Relaxed structures: bilayer AgCSO3F3

The layers stand free in vacuum.

One layer alone (2 Ag, 2 C, 6 F, 6 O and 2 S atoms), relaxed in r2SCAN+rVV10:
18
Lattice="5.1489 0 0 -2.5745 4.4591 0 0 0 34.56" pbc="T T F"
F 3.896 0.003 18.458
F 0.629 1.083 18.458
F 3.198 3.372 18.458
C 0 0 18.9
S 0 0 20.749
O -0.704 1.227 21.111
O 1.863 3.236 21.111
O -1.16 4.455 21.111
Ag 2.574 1.486 22.695
Ag 0 2.973 22.715
O 3.734 0.005 24.299
O 0.712 1.223 24.299
O 3.278 3.231 24.299
S 0 0 24.661
C 0 0 26.509
F -0.616 1.091 26.952
F 1.938 3.38 26.952
F -1.322 4.447 26.952
